Relaxed structures: P63/m Si3N4(11-20) on P42/mnm TiO2(100)

1 cell of Si3N4(11-20) on 3 of TiO2(100), with [0001] along [001]; the film is strained by +4.6% and +1.9% in the plane and −2.4% along its normal. The learned potential PET-MAD placed the film on the substrate, for up to three pairs of terminations. DFT then relaxed up to 6 Å on each side of the interface, with the rest of the substrate held and the rest of the film rigid, and the same atoms of each slab alone.

The interface (40 N, 48 O, 30 Si and 24 Ti atoms), relaxed in r2SCAN+rVV10:
142
Lattice="2.9574 0 0 0 13.7624 0 0 0 51.2" pbc="T T F"
O 2.956 1.715 6.751
O 2.956 6.302 6.751
O 2.956 10.89 6.751
Ti 1.475 2.211 7.726
Ti 1.475 6.798 7.726
Ti 1.475 11.386 7.726
O 0.003 3.413 8.508
O 0.003 8 8.508
O 0.003 12.588 8.508
O 1.48 1.005 9.095
O 1.48 5.592 9.095
O 1.48 10.18 9.095
Ti 2.948 4.555 9.968
Ti 2.948 9.142 9.968
Ti 2.948 13.73 9.968
O 1.478 3.74 10.863
O 1.478 8.327 10.863
O 1.478 12.915 10.863
O 0.001 1.45 11.377
O 0.001 6.037 11.377
O 0.001 10.625 11.377
Ti 1.479 2.294 12.281
Ti 1.479 6.881 12.281
Ti 1.479 11.469 12.281
O 0 3.192 13.179
O 0 7.779 13.179
O 0 12.367 13.179
O 1.479 0.898 13.677
O 1.479 5.485 13.677
O 1.479 10.073 13.677
Ti 0 0 14.575
Ti 0 4.588 14.575
Ti 0 9.175 14.575
O 1.479 3.689 15.473
O 1.479 8.277 15.473
O 1.479 12.864 15.473
O 0 1.396 15.971
O 0 5.983 15.971
O 0 10.571 15.971
Ti 1.479 2.294 16.869
Ti 1.479 6.881 16.869
Ti 1.479 11.469 16.869
O 0 3.192 17.767
O 0 7.779 17.767
O 0 12.367 17.767
O 1.479 0.898 18.265
O 1.479 5.485 18.265
O 1.479 10.073 18.265
Ti 0 0 19.163
Ti 0 4.588 19.163
Ti 0 9.175 19.163
O 1.482 8.247 20.032
O 1.485 12.883 20.038
O 1.466 3.706 20.063
O 0.018 10.538 20.541
O 0.006 6.016 20.612
O 2.923 1.343 20.656
Ti 1.484 6.964 21.38
Ti 1.587 11.523 21.499
Ti 1.439 2.091 21.575
O 2.901 3.265 22.307
O 0.025 7.869 22.339
O 0.021 12.404 22.314
O 1.412 5.55 22.874
O 1.722 10.096 22.878
O 1.436 1.051 23.075
Ti 2.882 4.579 23.48
Ti 0.4 9.148 23.736
Ti 2.72 13.667 24.17
O 1.281 3.692 24.584
O 1.29 12.709 24.598
N 0.611 7.344 24.85
O 2.005 9.351 25.136
Si 2.094 7.734 25.604
N 2.653 0.824 26.014
Si 1.168 4.138 26.15
N 2.633 5.051 26.314
Si 1.164 1.165 26.866
N 1.142 2.875 27.276
N 2.344 7.551 27.322
Si 2.57 5.929 27.844
Si 2.499 8.829 28.43
N 1.027 9.778 28.409
N 1.112 0.426 28.505
N 1.094 5.338 28.581
Si 1.099 3.578 28.843
Si 2.584 0.003 29.35
Si 1.063 11.053 29.637
N 2.549 12.001 29.557
N 2.577 3.192 29.668
N 2.554 7.96 29.977
Si 1.077 8.287 30.838
N 2.579 0.719 30.983
N 1.085 10.032 31.046
Si 2.571 2.475 31.224
N 1.091 3 32.009
N 1.091 7.37 32.332
N 1.089 12.457 32.443
Si 2.568 13.436 32.396
Si 1.092 10.688 32.598
Si 2.57 6.879 33.133
Si 1.092 4.132 33.337
N 2.571 5.112 33.295
N 2.571 10.195 33.4
N 2.564 0.811 33.721
Si 1.085 1.331 34.509
N 1.091 3.078 34.723
N 2.569 7.609 34.716
Si 2.571 9.357 34.933
N 1.091 9.881 35.717
N 1.091 0.488 36.04
Si 2.568 6.555 36.104
N 1.089 5.575 36.151
Si 1.092 3.807 36.307
Si 2.57 13.76 36.842
Si 1.092 11.013 37.045
N 2.571 11.993 37.003
N 2.571 3.314 37.109
N 2.564 7.692 37.429
Si 1.085 8.212 38.217
N 2.569 0.728 38.424
N 1.091 9.959 38.432
Si 2.569 2.43 38.593
N 1.09 2.86 39.539
N 1.087 7.431 39.742
Si 2.568 13.372 39.803
N 1.09 12.447 39.875
Si 1.088 10.629 40.065
Si 2.567 7.003 40.528
N 2.568 5.201 40.572
Si 1.09 4.286 40.746
N 2.567 10.175 40.837
N 2.569 0.865 41.087
Si 1.09 1.771 41.231
N 1.086 3.216 42.059
N 2.564 7.567 42.12
Si 2.565 9.427 42.509
Si 2.562 6.307 43.186
N 1.086 9.674 43.18
N 1.083 5.568 43.565
Si 1.084 3.641 43.883
N 2.563 3.303 44.461

The strained slab of P63/m Si3N4(11-20) alone (40 N and 30 Si atoms), relaxed in r2SCAN+rVV10:
70
Lattice="2.9574 0 0 0 13.7624 0 0 0 33.6" pbc="T T F"
N 1.093 7.42 7.054
Si 2.572 7.05 7.611
N 2.572 5.154 7.928
N 2.572 1.002 8.313
Si 1.093 4.408 8.318
Si 1.093 1.251 8.964
N 1.093 3.153 9.381
N 2.572 7.494 9.451
Si 2.572 8.94 10.266
N 1.093 9.846 10.43
N 1.093 0.536 10.683
Si 2.572 6.416 10.755
N 1.093 5.504 10.941
Si 1.093 3.688 10.971
Si 2.572 0.087 11.435
N 2.573 12.026 11.649
Si 1.094 11.111 11.697
N 2.572 3.265 11.779
N 2.572 7.857 11.978
Si 1.093 8.287 12.915
N 2.572 0.732 13.093
N 1.094 9.999 13.088
Si 2.573 2.478 13.296
N 1.093 3.002 14.081
N 1.092 7.372 14.404
N 1.091 12.459 14.515
Si 2.57 13.439 14.468
Si 1.094 10.69 14.67
Si 2.571 6.881 15.206
Si 1.094 4.134 15.409
N 2.573 5.114 15.367
N 2.573 10.197 15.472
N 2.566 0.813 15.793
Si 1.087 1.333 16.581
N 1.092 3.08 16.796
N 2.571 7.611 16.788
Si 2.573 9.359 17.005
N 1.093 9.883 17.789
N 1.092 0.491 18.113
N 1.091 5.578 18.224
Si 2.57 6.557 18.176
Si 1.094 3.809 18.379
Si 2.571 0 18.914
Si 1.094 11.016 19.117
N 2.573 11.995 19.075
N 2.573 3.316 19.181
N 2.566 7.695 19.501
Si 1.087 8.214 20.289
N 2.571 0.73 20.496
N 1.092 9.962 20.504
Si 2.571 2.432 20.665
N 1.092 2.862 21.611
N 1.089 7.433 21.814
N 1.092 12.449 21.947
Si 2.57 13.374 21.875
Si 1.09 10.631 22.137
N 2.57 5.203 22.644
Si 2.569 7.005 22.6
Si 1.092 4.288 22.819
N 2.569 10.177 22.909
N 2.571 0.868 23.159
Si 1.092 1.773 23.303
N 1.088 3.218 24.131
N 2.566 7.569 24.192
Si 2.567 9.429 24.581
Si 2.564 6.309 25.258
N 1.088 9.676 25.253
N 1.085 5.57 25.638
Si 1.086 3.643 25.955
N 2.565 3.305 26.533

The interface (40 N, 48 O, 30 Si and 24 Ti atoms), relaxed in r2SCAN+rVV10:
142
Lattice="2.9574 0 0 0 13.7624 0 0 0 51.2" pbc="T T F"
O 2.956 1.715 6.685
O 2.956 6.302 6.685
O 2.956 10.89 6.685
Ti 1.475 2.211 7.66
Ti 1.475 6.798 7.66
Ti 1.475 11.386 7.66
O 0.003 3.413 8.442
O 0.003 8 8.442
O 0.003 12.588 8.442
O 1.48 1.005 9.028
O 1.48 5.592 9.028
O 1.48 10.18 9.028
Ti 2.948 4.555 9.902
Ti 2.948 9.142 9.902
Ti 2.948 13.73 9.902
O 1.478 3.74 10.797
O 1.478 8.327 10.797
O 1.478 12.915 10.797
O 0.001 1.45 11.311
O 0.001 6.037 11.311
O 0.001 10.625 11.311
Ti 1.479 2.294 12.215
Ti 1.479 6.881 12.215
Ti 1.479 11.469 12.215
O 0 3.192 13.113
O 0 7.779 13.113
O 0 12.367 13.113
O 1.479 0.898 13.611
O 1.479 5.485 13.611
O 1.479 10.073 13.611
Ti 0 0 14.509
Ti 0 4.588 14.509
Ti 0 9.175 14.509
O 1.479 3.689 15.407
O 1.479 8.277 15.407
O 1.479 12.864 15.407
O 0 1.396 15.905
O 0 5.983 15.905
O 0 10.571 15.905
Ti 1.479 2.294 16.803
Ti 1.479 6.881 16.803
Ti 1.479 11.469 16.803
O 0 3.192 17.701
O 0 7.779 17.701
O 0 12.367 17.701
O 1.479 0.898 18.199
O 1.479 5.485 18.199
O 1.479 10.073 18.199
Ti 0 0 19.097
Ti 0 4.588 19.097
Ti 0 9.175 19.097
O 1.479 3.663 19.986
O 1.479 8.23 20.046
O 1.479 12.883 20.009
O 0 10.555 20.533
O 0 1.366 20.55
O 0 5.902 20.683
Ti 1.479 2.3 21.31
Ti 1.48 6.953 21.376
Ti 1.478 11.429 21.409
O 0 3.312 22.232
O 2.957 12.519 22.318
O 0 7.798 22.403
O 1.479 10.274 22.878
O 1.478 1.122 22.951
O 1.479 5.597 23.197
Ti 0 4.565 23.505
Ti 2.956 0.043 23.558
Ti 0 9.111 23.729
O 1.479 8.637 24.691
O 1.477 13.118 24.739
O 2.954 3.595 24.974
N 2.955 1.083 26.102
Si 1.477 0.13 26.231
Si 2.954 2.825 26.444
N 1.476 3.242 27.196
N 1.477 12.766 27.473
Si 2.955 12.223 28.313
N 1.475 5.872 28.424
N 2.956 10.55 28.517
Si 1.476 4.194 28.718
N 2.955 3.618 29.464
Si 1.476 6.976 29.765
N 2.955 7.954 29.844
N 2.955 13.176 29.777
Si 2.955 9.717 30.023
Si 1.476 13.604 30.602
N 1.476 1.585 30.808
Si 2.955 2.55 30.829
N 1.476 10.2 30.875
N 1.476 5.88 31.176
Si 2.954 5.372 31.948
N 2.955 3.617 32.193
N 1.476 12.838 32.17
Si 1.476 11.088 32.383
N 2.955 10.564 33.167
N 2.954 6.194 33.49
Si 1.474 0.127 33.554
N 2.952 1.107 33.601
Si 2.955 2.876 33.757
Si 1.475 6.685 34.292
N 1.476 8.452 34.453
Si 2.955 9.431 34.495
N 1.477 3.368 34.559
N 1.47 12.752 34.879
Si 2.949 12.233 35.667
N 1.474 5.955 35.874
N 2.954 10.486 35.882
Si 1.476 4.207 36.091
N 2.955 3.683 36.876
N 2.954 13.075 37.199
Si 1.474 7.008 37.262
N 2.952 7.988 37.31
Si 2.955 9.757 37.465
Si 1.475 13.566 38
N 1.476 1.571 38.161
Si 2.955 2.55 38.203
N 1.477 10.249 38.267
N 1.47 5.871 38.587
Si 2.949 5.352 39.375
N 2.954 3.604 39.59
N 1.474 12.836 39.582
Si 1.477 11.079 39.776
N 2.956 10.659 40.586
Si 1.474 0.129 40.949
N 2.954 6.12 40.889
N 2.953 1.095 41.074
Si 2.951 2.893 41.162
N 1.473 8.408 41.578
Si 1.476 6.669 41.676
Si 2.952 9.317 41.824
N 1.472 3.306 42.024
N 1.474 12.825 42.434
Si 2.953 11.77 42.943
N 1.467 6.052 43.238
N 2.953 10.208 43.236
Si 1.475 4.455 43.414
Si 1.473 13.42 44.189
N 2.954 3.822 44.261
N 1.47 1.372 44.531
Si 2.949 2.214 44.468
N 2.952 12.745 44.542

The strained slab of P63/m Si3N4(11-20) alone (40 N and 30 Si atoms), relaxed in r2SCAN+rVV10:
70
Lattice="2.9574 0 0 0 13.7624 0 0 0 30.72" pbc="T T F"
Si 1.475 0.416 6.747
N 2.954 1.283 6.686
N 1.475 3.675 6.703
N 1.475 12.563 6.949
Si 2.954 2.995 7.049
Si 2.954 11.924 7.808
N 1.475 6.213 8.004
N 2.954 10.338 8.006
Si 1.475 4.656 8.313
N 2.954 3.589 8.806
N 2.954 13.092 9.203
Si 1.475 7.105 9.409
Si 2.954 9.754 9.565
N 2.954 8.006 9.685
N 1.475 1.542 10.144
Si 1.475 13.5 10.061
Si 2.954 2.502 10.279
N 1.475 10.3 10.37
N 1.475 5.729 10.652
Si 2.953 5.322 11.469
N 2.954 3.549 11.643
N 1.475 12.841 11.658
Si 1.476 11.072 11.877
N 2.954 10.548 12.661
Si 1.473 0.112 13.048
N 2.953 6.178 12.984
N 2.951 1.091 13.095
Si 2.954 2.86 13.251
Si 1.474 6.669 13.786
N 1.476 8.436 13.947
Si 2.954 9.416 13.989
N 1.476 3.353 14.053
N 1.469 12.737 14.373
Si 2.948 12.217 15.161
N 1.474 5.939 15.368
N 2.953 10.47 15.376
Si 1.476 4.191 15.585
N 2.954 3.667 16.37
N 2.953 13.059 16.693
Si 1.473 6.993 16.757
N 2.951 7.973 16.804
Si 2.954 9.741 16.959
Si 1.474 13.55 17.494
N 1.476 1.555 17.656
Si 2.954 2.535 17.698
N 1.476 10.234 17.761
N 1.469 5.856 18.082
Si 2.948 5.336 18.869
N 2.953 3.589 19.084
N 1.474 12.82 19.077
Si 1.476 11.064 19.27
N 2.955 10.644 20.08
Si 1.473 0.113 20.443
N 2.953 6.105 20.383
N 2.952 1.08 20.569
Si 2.95 2.877 20.656
N 1.472 8.392 21.072
Si 1.475 6.653 21.17
Si 2.951 9.302 21.318
N 1.471 3.291 21.519
N 1.473 12.81 21.928
Si 2.952 11.755 22.437
N 1.466 6.037 22.732
N 2.952 10.192 22.731
Si 1.474 4.439 22.908
Si 1.472 13.405 23.683
N 2.953 3.806 23.755
N 1.469 1.357 24.025
Si 2.948 2.198 23.962
N 2.951 12.729 24.036
